Relaxed structures from a DFT study of the reaction O-SiMe3* + H → O-SiMe2(CH2)* + H2 (hydrogen abstraction by a radical; following O-H* + SiMe3(NMe2) → O-SiMe3* + HNMe2; the grafted Si is bonded to one O of the surface) on α-cristobalite SiO2(101) with 4.9 single silanols per nm²

They can include metastable forms and reference structures, such as a clean host or a free molecule. Learned potentials proposed many of the starting structures, and made any amorphous part.

A slab (C3H23O64Si33, net moment 1 μB), relaxed in r2SCAN+rVV10 with the first 40 atoms held:
123
Lattice="12.8567 0 0 -2.0524 12.6918 0 0 0 25" pbc="T T F"
H 7.08 2.814 6
H 3.353 5.987 6
H -0.375 9.16 6
H 8.755 12.333 6
H 1.73 0.184 6.474
H 10.859 3.357 6.474
H 7.132 6.53 6.474
H 3.405 9.703 6.474
O 5.86 1.102 7.332
O 2.133 4.275 7.332
O 11.262 7.448 7.332
O 7.535 10.621 7.332
Si 6.589 2.542 7.355
Si 2.862 5.715 7.355
Si -0.866 8.888 7.355
Si 8.264 12.061 7.355
Si 2.254 0.294 7.843
O 9.266 0.518 7.774
Si 11.383 3.467 7.843
O 5.539 3.691 7.774
Si 7.656 6.64 7.843
O 1.812 6.864 7.774
Si 3.929 9.813 7.843
O 10.942 10.037 7.774
O 0 2.816 7.898
O 9.129 5.989 7.898
O 5.402 9.162 7.898
O 1.675 12.335 7.898
Si 5.232 0.017 8.345
O 2.383 1.84 8.29
Si 1.505 3.19 8.345
O 11.512 5.013 8.29
Si 10.634 6.363 8.345
O 7.785 8.186 8.29
Si 6.907 9.536 8.345
O 4.058 11.358 8.29
O 7.806 2.577 8.414
O 4.078 5.75 8.414
O 0.351 8.923 8.414
O 9.48 12.096 8.414
Si 10.774 11.237 8.849
Si 9.108 1.72 8.854
O 10.408 2.677 8.863
Si 5.378 4.893 8.855
O 6.681 5.847 8.864
Si 1.65 8.065 8.854
O 2.953 9.019 8.864
O -0.775 12.187 8.866
O 5.251 0.641 9.837
O 1.528 3.828 9.824
O 10.67 7.007 9.821
O 6.934 10.174 9.824
O 10.517 10.659 10.333
O 8.941 1.151 10.356
O 5.189 4.333 10.36
O 1.456 7.494 10.354
O 0.121 2.121 11.242
O 9.224 5.317 11.211
O 5.49 8.496 11.233
O 1.758 11.661 11.242
Si 4.609 0.379 11.296
Si 0.875 3.555 11.268
Si 9.999 6.739 11.256
Si 6.273 9.916 11.267
O -0.161 4.745 11.618
O 8.967 7.93 11.597
O 5.256 11.117 11.613
O 3.6 1.589 11.663
Si 9.416 1.356 11.893
Si 5.674 4.531 11.894
Si 1.928 7.69 11.892
Si 11.046 10.823 11.852
O -0.342 10.172 11.971
O 10.889 0.749 12.148
O 7.151 3.927 12.122
O 3.407 7.089 12.124
O 9.529 2.921 12.279
O 5.781 6.093 12.296
O 2.028 9.247 12.304
Si 1.169 10.616 12.334
O -1.664 12.378 12.266
O 5.771 0.377 12.421
Si 12.446 1.086 12.381
O 2.042 3.591 12.385
Si 8.697 4.299 12.363
O 11.156 6.752 12.387
Si 4.949 7.474 12.375
O 7.438 9.925 12.389
Si -0.385 5.885 12.749
Si 8.746 9.048 12.75
O 8.356 0.58 12.827
Si 3.362 2.741 12.776
O 4.639 3.732 12.846
O 0.889 6.878 12.834
O 10.028 10.034 12.836
Si 5.064 12.234 12.775
O -0.156 1.762 13.844
O 8.914 5.017 13.815
O 5.139 8.19 13.831
O 1.268 11.33 13.763
H 0.767 1.776 14.137
O 2.969 2.106 14.221
H 9.812 4.961 14.17
O -0.738 5.184 14.178
H 6.039 8.182 14.185
O 8.408 8.315 14.164
H 4.871 10.56 14.231
O 4.908 11.523 14.222
H 8.699 7.401 14.262
H -0.351 4.321 14.356
H 3.527 1.429 14.63
H 1.255 8.708 15.399
H -1.245 10.519 15.397
Si 1.135 11.168 15.402
H -1.081 12.268 15.53
H 2.869 9.404 15.556
H 5.211 0.028 15.812
C 1.83 9.508 15.876
C -0.658 11.317 15.86
C 2.129 12.55 16.12
H -0.799 11.246 16.941
H 3.851 0.469 16.955
H 1.792 9.347 16.955
